Relaxed crystal structures

YCoSi (Pnma), relaxed in r2SCAN+rVV10:
{"group": "Pnma", "cell": {"a": 6.891, "b": 4.199, "c": 6.888}, "sites": [["Y", "4c", -0.0194, 0.25, 0.6916], ["Co", "4c", 0.1521, 0.25, 0.0689], ["Si", "4c", 0.8063, 0.25, 0.1038]]}

YCoC (P42/mmc), relaxed in r2SCAN+rVV10:
{"group": "P4_2/mmc", "cell": {"a": 3.625, "c": 6.919}, "sites": [["Y", "2e", 0, 0, 0.25], ["Co", "2b", 0.5, 0.5, 0], ["C", "2c", 0, 0.5, 0]]}

CaCoN (P42/mmc), relaxed in r2SCAN+rVV10:
{"group": "P4_2/mmc", "cell": {"a": 3.545, "c": 7.034}, "sites": [["Ca", "2e", 0, 0, 0.25], ["Co", "2b", 0.5, 0.5, 0], ["N", "2c", 0, 0.5, 0]]}

BaCoN (Cmcm), relaxed in r2SCAN+rVV10:
{"group": "Cmcm", "cell": {"a": 5.625, "b": 9.548, "c": 4.636}, "sites": [["Ba", "4c", 0, 0.6798, 0.25], ["Co", "4a", 0, 0, 0], ["N", "4c", 0, 0.1473, 0.25]]}

SrCoN (Cmcm), relaxed in r2SCAN+rVV10:
{"group": "Cmcm", "cell": {"a": 5.221, "b": 9.297, "c": 4.568}, "sites": [["Sr", "4c", 0, 0.6873, 0.25], ["Co", "4a", 0, 0, 0], ["N", "4c", 0, 0.1535, 0.25]]}

CaCoSi (P4/nmm), relaxed in r2SCAN+rVV10:
{"group": "P4/nmm", "origin": 2, "cell": {"a": 4.029, "c": 6.656}, "sites": [["Ca", "2c", 0.25, 0.25, 0.3239], ["Co", "2a", 0.75, 0.25, 0], ["Si", "2c", 0.25, 0.25, 0.8314]]}

LaCoC (Cmcm), relaxed in r2SCAN+rVV10:
{"group": "Cmcm", "cell": {"a": 5.428, "b": 8.388, "c": 4.709}, "sites": [["La", "4c", 0, 0.6788, 0.25], ["Co", "4a", 0, 0, 0], ["C", "4c", 0, 0.1686, 0.25]]}

LiCoN (Pmma), relaxed in r2SCAN+rVV10:
{"group": "Pmma", "cell": {"a": 4.177, "b": 3.442, "c": 4.387}, "sites": [["Li", "2e", 0.25, 0, 0.2186], ["Co", "2f", 0.25, 0.5, 0.6889], ["N", "2e", 0.25, 0, 0.7334]]}

LiNiN (Pmma), relaxed in r2SCAN+rVV10:
{"group": "Pmma", "cell": {"a": 4.305, "b": 3.41, "c": 4.336}, "sites": [["Li", "2e", 0.25, 0, 0.2327], ["Ni", "2f", 0.25, 0.5, 0.7196], ["N", "2e", 0.25, 0, 0.7381]]}

SrCoN (P42/mmc), relaxed in r2SCAN+rVV10:
{"group": "P4_2/mmc", "cell": {"a": 3.6, "c": 7.732}, "sites": [["Sr", "2e", 0, 0, 0.25], ["Co", "2b", 0.5, 0.5, 0], ["N", "2c", 0, 0.5, 0]]}

SrCoN (Cmcm), relaxed in r2SCAN+rVV10:
{"group": "Cmcm", "cell": {"a": 5.334, "b": 8.931, "c": 13.235}, "sites": [["Sr", "8f", 0, 0.6601, 0.0854], ["Sr", "4c", 0, 1.004, 0.25], ["Co", "4a", 0, 0, 0], ["Co", "8f", 0, 0.3162, 0.1593], ["N", "8f", 0, 0.1614, 0.0763], ["N", "4c", 0, 0.4668, 0.25]]}

SrCoN (Cmcm), relaxed in r2SCAN+rVV10:
{"group": "Cmcm", "cell": {"a": 5.303, "b": 8.91, "c": 8.995}, "sites": [["Sr", "4b", 0, 0.5, 0], ["Sr", "4c", 0, 0.8438, 0.25], ["Co", "8f", 0, 0.1589, 0.1167], ["N", "4a", 0, 0, 0], ["N", "4c", 0, 0.3101, 0.25]]}

BaCoN (P4/mmm), relaxed in r2SCAN+rVV10:
{"group": "P4/mmm", "cell": {"a": 4.083, "c": 3.517}, "sites": [["Ba", "1a", 0, 0, 0], ["Co", "1d", 0.5, 0.5, 0.5], ["N", "1c", 0.5, 0.5, 0]]}
